Relaxed structures: C2/m TiO(201) on F-43m CdS(110)

2 cells of TiO(201) on 3 of CdS(110), with [010] along [1-10]; the film is strained by +3.9% and +0.4% in the plane and −1.3% along its normal. The learned potential PET-MAD placed the film on the substrate, for up to three pairs of terminations. DFT then relaxed up to 6 Å on each side of the interface, with the rest of the substrate held and the rest of the film rigid, and the same atoms of each slab alone.

The interface (33 Cd, 40 O, 33 S and 40 Ti atoms), relaxed in r2SCAN+rVV10:
146
Lattice="4.1451 0 0 0 17.5861 0 0 0 48" pbc="T T F"
S 2.08 1.59 7.227
S 2.08 7.452 7.227
S 2.08 13.314 7.227
Cd 0.007 0.443 7.876
Cd 0.007 6.305 7.876
Cd 0.007 12.167 7.876
Cd 2.078 2.965 9.324
Cd 2.078 8.827 9.324
Cd 2.078 14.689 9.324
S 0.005 4.418 9.493
S 0.005 10.28 9.493
S 0.005 16.142 9.493
S 2.076 1.511 11.464
S 2.076 7.373 11.464
S 2.076 13.235 11.464
Cd 0.003 0.048 11.559
Cd 0.003 5.91 11.559
Cd 0.003 11.772 11.559
Cd 2.072 2.931 13.569
S 0 4.397 13.569
Cd 2.072 8.793 13.569
S 0 10.258 13.569
Cd 2.072 14.655 13.569
S 0 16.121 13.569
Cd 0 0 15.641
S 2.072 1.466 15.641
Cd 0 5.862 15.641
S 2.072 7.328 15.641
Cd 0 11.724 15.641
S 2.072 13.19 15.641
Cd 2.072 2.931 17.714
S 0 4.397 17.714
Cd 2.072 8.793 17.714
S 0 10.258 17.714
Cd 2.072 14.655 17.714
S 0 16.121 17.714
Cd 0 0 19.786
S 2.072 1.466 19.786
Cd 0 5.862 19.786
S 2.072 7.328 19.786
Cd 0 11.724 19.786
S 2.072 13.19 19.786
Cd 2.072 2.931 21.859
S 0 4.397 21.859
Cd 2.072 8.793 21.859
S 0 10.258 21.859
Cd 2.072 14.655 21.859
S 0 16.121 21.859
S 2.072 1.451 23.874
Cd 0.001 5.934 23.891
Cd 0.004 11.746 23.867
S 2.077 13.162 23.88
Cd 4.144 17.553 23.971
S 2.074 7.392 24.061
Cd 2.072 3.067 25.847
S 0.008 10.307 25.948
S 0 15.855 25.867
S 0 4.517 26.039
Cd 2.073 14.475 26.146
Cd 2.078 8.648 26.315
Cd 2.078 11.819 26.989
S 2.08 1.028 27.335
Cd 0.012 17.085 28.072
Cd 4.138 5.604 28.329
S 4.13 8.205 28.295
S 2.063 14.607 28.991
Ti 2.064 1.445 29.603
Ti 4.134 10.237 29.604
O 2.061 10.312 29.573
O 4.136 1.478 29.695
O 4.135 12.204 29.924
O 2.063 3.416 30.003
Ti 2.062 12.345 30.042
Ti 4.135 3.441 30.213
Ti 4.134 14.183 30.52
Ti 2.062 5.327 30.629
Ti 4.134 7.213 30.651
Ti 2.061 16.137 30.807
O 2.062 7.43 31.011
O 4.133 16.279 31.088
O 4.134 9.407 31.403
O 2.062 0.65 31.493
Ti 2.062 9.559 31.488
Ti 4.135 0.78 31.634
O 2.062 11.644 31.931
O 4.135 2.846 32.038
Ti 2.062 13.691 32.424
Ti 4.135 4.954 32.462
O 4.135 13.8 32.519
O 2.062 4.997 32.604
O 4.135 7.013 32.852
O 2.062 15.785 32.912
Ti 2.062 7.066 33.1
Ti 4.135 15.855 33.134
Ti 4.135 9.031 33.446
Ti 2.062 0.229 33.492
Ti 2.062 10.976 33.816
Ti 4.135 2.193 33.882
O 4.134 11.083 34.028
O 2.062 2.304 34.063
O 4.134 4.268 34.477
O 2.061 13.056 34.452
Ti 2.061 4.394 34.624
Ti 4.134 13.171 34.585
O 2.061 6.452 34.994
O 4.133 15.246 34.994
Ti 2.064 8.533 35.386
Ti 4.136 17.326 35.386
O 4.136 8.57 35.535
O 2.064 17.363 35.535
O 4.135 1.803 35.941
O 2.063 10.596 35.941
Ti 2.063 1.853 36.083
Ti 4.136 10.646 36.083
Ti 4.128 3.855 36.474
Ti 2.056 12.648 36.474
Ti 2.063 5.852 36.907
Ti 4.136 14.645 36.907
O 4.134 5.883 37.053
O 2.062 14.676 37.053
O 2.061 7.928 37.39
O 4.133 16.721 37.39
Ti 4.134 7.955 37.526
Ti 2.062 16.748 37.526
O 2.058 1.237 37.974
O 4.13 10.03 37.974
Ti 2.063 3.304 38.468
O 4.135 3.364 38.472
Ti 4.136 12.098 38.468
O 2.063 12.157 38.472
O 2.058 5.425 39.008
O 4.131 14.218 39.008
Ti 4.131 5.493 39.194
Ti 2.058 14.286 39.194
Ti 2.056 7.505 39.363
Ti 4.129 16.299 39.363
Ti 2.061 0.571 39.767
Ti 4.134 9.364 39.767
O 4.134 0.576 40.158
O 2.062 9.369 40.158
Ti 4.133 2.788 40.333
Ti 2.061 11.582 40.333
O 2.058 2.534 40.419
O 4.131 11.326 40.419
O 4.126 4.504 40.831
O 2.054 13.297 40.831

The strained slab of C2/m TiO(201) alone (40 O and 40 Ti atoms), relaxed in r2SCAN+rVV10:
80
Lattice="4.1451 0 0 0 17.5861 0 0 0 25.6" pbc="T T F"
O 4.137 1.591 7.198
O 2.064 10.384 7.198
Ti 2.064 1.63 7.402
Ti 4.137 10.423 7.401
O 2.064 3.637 7.455
O 4.136 12.43 7.455
Ti 4.136 3.577 7.863
Ti 2.064 12.37 7.863
Ti 2.064 5.445 8.32
Ti 4.137 14.238 8.32
O 2.065 7.496 8.471
O 4.137 16.289 8.471
Ti 4.137 7.438 8.647
Ti 2.065 16.23 8.647
Ti 4.136 0.741 9.114
O 2.064 0.83 9.14
Ti 2.064 9.535 9.114
O 4.136 9.624 9.14
O 4.137 2.908 9.649
O 2.064 11.701 9.649
Ti 4.136 5.014 10.129
Ti 2.064 13.808 10.129
O 2.064 5.047 10.27
O 4.136 13.84 10.271
O 4.137 7.047 10.696
Ti 2.064 7.116 10.71
O 2.064 15.84 10.696
Ti 4.137 15.909 10.71
Ti 2.065 0.3 11.115
Ti 4.137 9.093 11.115
Ti 4.137 2.249 11.491
Ti 2.064 11.042 11.491
O 2.064 2.364 11.711
O 4.136 11.157 11.711
O 4.136 4.306 12.132
O 2.063 13.099 12.132
Ti 2.063 4.463 12.294
Ti 4.136 13.256 12.294
O 2.063 6.518 12.648
O 4.136 15.311 12.648
Ti 2.066 8.598 13.04
Ti 4.138 17.391 13.04
O 4.138 8.635 13.189
O 2.066 17.428 13.189
O 4.137 1.868 13.595
O 2.065 10.661 13.595
Ti 2.065 1.918 13.737
Ti 4.138 10.711 13.737
Ti 4.13 3.921 14.127
Ti 2.058 12.714 14.127
Ti 2.065 5.917 14.56
Ti 4.138 14.71 14.56
O 4.136 5.948 14.706
O 2.064 14.741 14.706
O 2.062 7.993 15.044
O 4.135 16.786 15.044
Ti 4.136 8.021 15.18
Ti 2.064 16.814 15.18
O 2.06 1.302 15.628
O 4.132 10.095 15.628
Ti 2.065 3.37 16.122
O 4.137 3.429 16.126
O 2.065 12.222 16.126
Ti 4.138 12.163 16.122
O 2.06 5.49 16.662
O 4.133 14.283 16.662
Ti 4.133 5.558 16.848
Ti 2.06 14.351 16.848
Ti 2.058 7.571 17.017
Ti 4.131 16.364 17.017
Ti 2.063 0.636 17.421
Ti 4.136 9.429 17.421
O 4.136 0.641 17.812
O 2.064 9.434 17.812
Ti 4.135 2.854 17.987
Ti 2.063 11.647 17.987
O 2.06 2.599 18.073
O 4.133 11.392 18.073
O 4.128 4.569 18.485
O 2.056 13.363 18.485

The interface (33 Cd, 40 O, 33 S and 40 Ti atoms), relaxed in r2SCAN+rVV10:
146
Lattice="4.1451 0 0 0 17.5861 0 0 0 48" pbc="T T F"
S 2.08 1.59 7.035
S 2.08 7.452 7.035
S 2.08 13.314 7.035
Cd 0.007 0.443 7.684
Cd 0.007 6.305 7.684
Cd 0.007 12.167 7.684
Cd 2.078 2.965 9.132
Cd 2.078 8.827 9.132
Cd 2.078 14.689 9.132
S 0.005 4.418 9.301
S 0.005 10.28 9.301
S 0.005 16.142 9.301
S 2.076 1.511 11.273
S 2.076 7.373 11.273
S 2.076 13.235 11.273
Cd 0.003 0.048 11.367
Cd 0.003 5.91 11.367
Cd 0.003 11.772 11.367
Cd 2.072 2.931 13.377
S 0 4.397 13.377
Cd 2.072 8.793 13.377
S 0 10.258 13.377
Cd 2.072 14.655 13.377
S 0 16.121 13.377
Cd 0 0 15.45
S 2.072 1.466 15.45
Cd 0 5.862 15.45
S 2.072 7.328 15.45
Cd 0 11.724 15.45
S 2.072 13.19 15.45
Cd 2.072 2.931 17.522
S 0 4.397 17.522
Cd 2.072 8.793 17.522
S 0 10.258 17.522
Cd 2.072 14.655 17.522
S 0 16.121 17.522
Cd 0 0 19.595
S 2.072 1.466 19.595
Cd 0 5.862 19.595
S 2.072 7.328 19.595
Cd 0 11.724 19.595
S 2.072 13.19 19.595
Cd 2.072 2.931 21.667
S 0 4.397 21.667
Cd 2.072 8.793 21.667
S 0 10.258 21.667
Cd 2.072 14.655 21.667
S 0 16.121 21.667
Cd 4.117 5.918 23.63
Cd 4.129 0.072 23.711
S 2.045 7.325 23.742
Cd 0.014 11.751 23.713
S 2.083 13.184 23.723
S 2.061 1.568 23.853
S 4.06 10.074 25.619
S 0.078 4.552 25.743
S 4.067 16.148 25.73
Cd 2.035 14.642 25.817
Cd 2.15 3.054 25.924
Cd 1.992 8.711 25.87
Cd 0.151 6.32 27.466
S 1.294 13.033 27.609
Cd 3.657 11.245 27.805
Cd 0.227 16.716 28.194
S 2.224 7.554 28.287
S 2.256 2.99 28.523
O 0.184 5.27 29.461
Ti 2.26 5.261 29.704
O 2.706 14.132 29.686
Ti 0.406 14.206 29.691
Ti 0.208 3.441 30.138
Ti 2.325 12.271 30.078
O 0.224 1.406 30.541
Ti 2.293 1.548 30.497
O 2.184 10.204 30.549
Ti 0.132 10.324 30.479
Ti 2.244 8.142 30.981
O 0.165 8.329 30.954
O 2.326 17.148 31.016
Ti 0.253 16.965 31.061
O 2.26 6.076 31.453
O 0.387 14.902 31.509
Ti 2.281 3.953 31.98
Ti 0.272 12.778 31.958
O 0.21 3.878 32.11
O 2.328 12.648 32.09
O 2.298 1.921 32.538
O 0.191 10.71 32.494
Ti 0.225 1.805 32.639
Ti 2.267 10.57 32.636
Ti 0.188 8.636 33
Ti 2.306 17.44 33.028
Ti 2.278 6.727 33.322
Ti 0.243 15.507 33.346
O 0.208 6.599 33.586
O 2.317 15.392 33.606
O 2.288 4.662 33.98
O 0.235 13.437 33.984
Ti 0.215 4.516 34.141
Ti 2.307 13.291 34.111
O 0.222 2.436 34.527
O 2.281 11.22 34.521
Ti 0.222 0.351 34.912
Ti 2.295 9.145 34.912
O 2.294 0.315 35.061
O 0.222 9.108 35.061
O 2.294 7.074 35.443
O 0.222 15.867 35.443
Ti 0.222 7.05 35.658
Ti 2.295 15.843 35.658
Ti 2.287 5.02 35.999
Ti 0.215 13.813 35.999
Ti 0.222 3.027 36.407
Ti 2.294 11.82 36.407
O 2.293 2.955 36.524
O 0.221 11.748 36.524
O 0.218 0.973 36.982
O 2.29 9.766 36.982
Ti 2.292 0.913 37.06
Ti 0.22 9.706 37.06
O 0.215 7.656 37.531
O 2.288 16.449 37.531
O 2.295 5.538 37.99
Ti 0.223 5.563 37.966
O 0.222 14.331 37.99
Ti 2.295 14.357 37.966
O 0.219 3.48 38.446
O 2.291 12.273 38.446
Ti 2.292 3.458 38.574
Ti 0.22 12.251 38.574
Ti 0.215 1.428 39.172
Ti 2.288 10.221 39.172
Ti 0.216 8.188 39.367
Ti 2.289 16.982 39.367
O 2.289 8.148 39.667
O 0.216 16.941 39.667
Ti 2.288 6.112 39.846
Ti 0.215 14.905 39.846
O 0.216 6.225 39.969
O 2.289 15.018 39.969
O 2.287 4.238 40.469
O 0.214 13.031 40.469
Ti 2.29 2.442 40.912
Ti 0.218 11.235 40.912
O 0.22 2.068 41.006
O 2.293 10.861 41.006

The strained slab of C2/m TiO(201) alone (40 O and 40 Ti atoms), relaxed in r2SCAN+rVV10:
80
Lattice="4.1451 0 0 0 17.5861 0 0 0 25.6" pbc="T T F"
O 0.226 5.164 6.974
O 2.299 13.957 6.974
Ti 2.298 5.289 7.405
Ti 0.226 14.082 7.405
Ti 0.226 3.515 7.884
Ti 2.298 12.308 7.884
O 0.226 1.477 8.08
O 2.298 10.27 8.08
Ti 2.298 1.629 8.259
Ti 0.226 10.422 8.259
O 0.226 8.401 8.598
O 2.299 17.194 8.598
Ti 2.298 8.313 8.781
Ti 0.226 17.106 8.781
O 2.298 6.169 9.085
O 0.226 14.962 9.085
Ti 2.298 4.044 9.623
Ti 0.226 12.837 9.623
O 0.226 3.957 9.822
O 2.298 12.75 9.822
Ti 0.226 1.878 10.272
O 2.298 1.984 10.268
Ti 2.298 10.671 10.272
O 0.226 10.777 10.268
Ti 0.226 8.689 10.68
Ti 2.299 17.482 10.68
Ti 2.298 6.791 10.989
Ti 0.226 15.584 10.989
O 0.226 6.654 11.255
O 2.298 15.447 11.255
O 2.298 4.726 11.65
O 0.225 13.519 11.65
Ti 0.225 4.562 11.829
Ti 2.297 13.355 11.829
O 0.227 2.491 12.19
O 2.298 11.284 12.19
Ti 0.227 0.411 12.573
Ti 2.3 9.204 12.573
O 2.299 0.374 12.722
O 0.227 9.167 12.722
O 2.299 7.134 13.104
O 0.227 15.927 13.104
Ti 0.227 7.109 13.32
Ti 2.3 15.902 13.32
Ti 2.292 5.079 13.661
Ti 0.22 13.872 13.661
Ti 0.227 3.087 14.069
Ti 2.299 11.88 14.069
O 2.298 3.014 14.186
O 0.226 11.807 14.186
O 0.223 1.032 14.644
O 2.295 9.825 14.644
Ti 2.297 0.973 14.722
Ti 0.225 9.766 14.722
O 0.22 7.715 15.193
O 2.293 16.508 15.193
Ti 0.228 5.623 15.628
Ti 2.3 14.416 15.628
O 2.3 5.597 15.652
O 0.227 14.39 15.652
O 0.224 3.54 16.107
O 2.296 12.333 16.107
Ti 2.297 3.517 16.235
Ti 0.225 12.31 16.235
Ti 0.22 1.487 16.833
Ti 2.293 10.28 16.833
Ti 0.221 8.248 17.029
Ti 2.294 17.041 17.029
O 2.294 8.207 17.329
O 0.221 17 17.329
Ti 2.293 6.172 17.508
Ti 0.22 14.965 17.508
O 0.221 6.284 17.631
O 2.294 15.078 17.631
O 2.292 4.297 18.13
O 0.219 13.09 18.13
Ti 2.295 2.502 18.574
Ti 0.223 11.294 18.574
O 0.225 2.127 18.667
O 2.298 10.92 18.667

The interface (33 Cd, 40 O, 33 S and 40 Ti atoms), relaxed in r2SCAN+rVV10:
146
Lattice="4.1451 0 0 0 17.5861 0 0 0 48" pbc="T T F"
S 2.08 1.59 6.98
S 2.08 7.452 6.98
S 2.08 13.314 6.98
Cd 0.007 0.443 7.629
Cd 0.007 6.305 7.629
Cd 0.007 12.167 7.629
Cd 2.078 2.965 9.078
Cd 2.078 8.827 9.078
Cd 2.078 14.689 9.078
S 0.005 4.418 9.246
S 0.005 10.28 9.246
S 0.005 16.142 9.246
S 2.076 1.511 11.218
S 2.076 7.373 11.218
S 2.076 13.235 11.218
Cd 0.003 0.048 11.312
Cd 0.003 5.91 11.312
Cd 0.003 11.772 11.312
Cd 2.072 2.931 13.322
S 0 4.397 13.322
Cd 2.072 8.793 13.322
S 0 10.258 13.322
Cd 2.072 14.655 13.322
S 0 16.121 13.322
Cd 0 0 15.395
S 2.072 1.466 15.395
Cd 0 5.862 15.395
S 2.072 7.328 15.395
Cd 0 11.724 15.395
S 2.072 13.19 15.395
Cd 2.072 2.931 17.467
S 0 4.397 17.467
Cd 2.072 8.793 17.467
S 0 10.258 17.467
Cd 2.072 14.655 17.467
S 0 16.121 17.467
Cd 0 0 19.54
S 2.072 1.466 19.54
Cd 0 5.862 19.54
S 2.072 7.328 19.54
Cd 0 11.724 19.54
S 2.072 13.19 19.54
Cd 2.072 2.931 21.613
S 0 4.397 21.613
Cd 2.072 8.793 21.613
S 0 10.258 21.613
Cd 2.072 14.655 21.613
S 0 16.121 21.613
Cd 0.03 0.204 23.572
S 2.019 13.104 23.582
Cd 0.038 5.754 23.722
S 2.111 7.268 23.703
Cd 4.086 11.69 23.709
S 2.099 1.654 23.778
Cd 2.151 14.887 25.373
S 0.088 16.244 25.533
Cd 2.146 8.795 25.697
S 0.099 10.218 25.805
S 4.069 4.448 25.916
Cd 2.013 2.844 26.1
S 2.894 13.279 27.212
Cd 3.821 6.49 27.321
Cd 0.864 11.931 27.555
S 1.75 1.094 27.855
Cd 3.822 16.919 28.014
S 1.749 7.745 28.112
Ti 1.707 5.402 29.442
O 3.786 5.57 29.384
Ti 3.624 14.233 29.366
O 1.431 14.453 29.535
O 3.771 12.275 29.829
O 1.697 3.561 29.883
Ti 1.68 1.646 30.214
O 3.759 1.546 30.398
O 1.68 10.298 30.351
Ti 3.75 10.361 30.447
O 3.767 8.312 30.701
Ti 1.698 8.28 30.823
O 1.661 17.183 30.797
Ti 3.724 17.151 30.9
Ti 3.773 6.288 31.235
Ti 1.642 15.162 31.25
Ti 1.693 4.298 31.708
Ti 3.719 12.977 31.69
O 3.764 4.219 31.939
O 1.658 12.996 31.93
O 1.683 2.193 32.262
Ti 1.675 10.884 32.334
O 3.749 10.912 32.307
Ti 3.757 2.103 32.365
O 3.743 0.072 32.802
O 1.686 8.823 32.75
Ti 1.689 6.78 33.205
Ti 3.766 15.57 33.216
O 3.761 6.694 33.34
O 1.691 15.472 33.342
O 3.747 13.511 33.733
O 1.688 4.714 33.762
Ti 3.76 4.641 33.959
Ti 1.676 13.428 33.961
Ti 1.685 2.64 34.277
Ti 3.746 11.438 34.277
Ti 3.757 0.634 34.675
Ti 1.682 9.401 34.659
O 1.683 0.584 34.87
O 3.755 9.377 34.87
O 1.683 7.346 35.249
O 3.755 16.139 35.249
Ti 3.756 7.305 35.398
Ti 1.683 16.098 35.398
O 3.751 5.246 35.795
O 1.679 14.039 35.795
Ti 3.757 3.161 36.187
Ti 1.684 11.954 36.187
O 1.683 3.065 36.298
O 3.756 11.858 36.298
O 3.754 1.094 36.736
O 1.681 9.887 36.736
Ti 1.682 1.009 36.923
Ti 3.755 9.803 36.923
Ti 1.678 7.863 37.305
Ti 3.751 16.656 37.305
O 1.682 5.769 37.691
Ti 3.754 5.825 37.738
Ti 1.682 14.618 37.738
O 3.755 14.562 37.691
O 3.753 3.733 38.158
O 1.68 12.526 38.158
Ti 1.681 3.709 38.295
Ti 3.754 12.502 38.295
O 1.676 1.629 38.861
O 3.749 10.422 38.861
Ti 3.752 8.304 39.201
Ti 1.679 17.097 39.201
O 1.68 8.238 39.366
O 3.753 17.031 39.366
Ti 1.679 6.182 39.655
Ti 3.751 14.975 39.655
O 3.754 6.32 39.923
O 1.681 15.113 39.923
Ti 3.75 4.266 40.084
Ti 1.677 13.059 40.084
Ti 1.675 2.462 40.581
Ti 3.748 11.255 40.581
O 3.754 2.619 41.039
O 1.682 11.412 41.039

The strained slab of C2/m TiO(201) alone (40 O and 40 Ti atoms), relaxed in r2SCAN+rVV10:
80
Lattice="4.1451 0 0 0 17.5861 0 0 0 25.6" pbc="T T F"
O 3.758 5.635 6.924
O 1.685 14.428 6.924
Ti 1.675 5.323 7.028
Ti 3.748 14.116 7.028
O 1.68 3.478 7.445
O 3.753 12.271 7.445
O 3.752 1.491 7.992
O 1.68 10.284 7.991
Ti 1.68 1.608 8.094
Ti 3.752 10.401 8.094
O 3.752 8.358 8.273
O 1.68 17.151 8.273
Ti 1.679 8.313 8.579
Ti 3.752 17.106 8.579
Ti 3.752 6.312 8.776
Ti 1.68 15.105 8.776
Ti 1.679 4.266 9.287
Ti 3.752 13.059 9.287
O 3.752 4.234 9.528
O 1.679 13.027 9.528
O 1.679 2.18 9.944
O 3.752 10.973 9.944
Ti 3.752 2.131 9.978
Ti 1.679 10.924 9.978
O 3.752 0.061 10.423
O 1.68 8.854 10.423
Ti 1.679 6.782 10.837
Ti 3.752 15.575 10.837
O 3.752 6.702 10.945
O 1.679 15.495 10.945
O 1.679 4.741 11.355
O 3.752 13.534 11.355
Ti 3.752 4.67 11.572
Ti 1.679 13.464 11.572
Ti 1.679 2.683 11.908
Ti 3.752 11.476 11.908
Ti 3.752 0.665 12.308
Ti 1.68 9.458 12.308
O 1.68 0.62 12.491
O 3.752 9.413 12.491
O 1.68 7.382 12.869
O 3.752 16.175 12.869
Ti 3.753 7.341 13.018
Ti 1.68 16.134 13.018
O 3.748 5.282 13.416
O 1.676 14.075 13.416
Ti 3.754 3.197 13.807
Ti 1.681 11.99 13.807
O 1.681 3.101 13.919
O 3.753 11.894 13.919
O 3.751 1.13 14.356
O 1.679 9.923 14.356
Ti 1.679 1.045 14.544
Ti 3.752 9.838 14.544
Ti 1.675 7.899 14.925
Ti 3.748 16.692 14.925
O 1.679 5.805 15.312
O 3.752 14.598 15.312
Ti 3.752 5.861 15.358
Ti 1.679 14.654 15.358
O 3.75 3.769 15.779
O 1.677 12.562 15.779
Ti 1.678 3.745 15.915
Ti 3.751 12.538 15.915
O 1.673 1.665 16.482
O 3.746 10.458 16.482
Ti 3.749 8.34 16.821
Ti 1.677 17.133 16.821
O 1.677 8.274 16.986
O 3.75 17.067 16.986
Ti 1.676 6.218 17.275
Ti 3.748 15.011 17.275
O 3.751 6.356 17.543
O 1.679 15.149 17.543
Ti 3.747 4.302 17.704
Ti 1.674 13.095 17.704
Ti 1.672 2.498 18.201
Ti 3.745 11.291 18.201
O 3.751 2.655 18.66
O 1.679 11.448 18.66
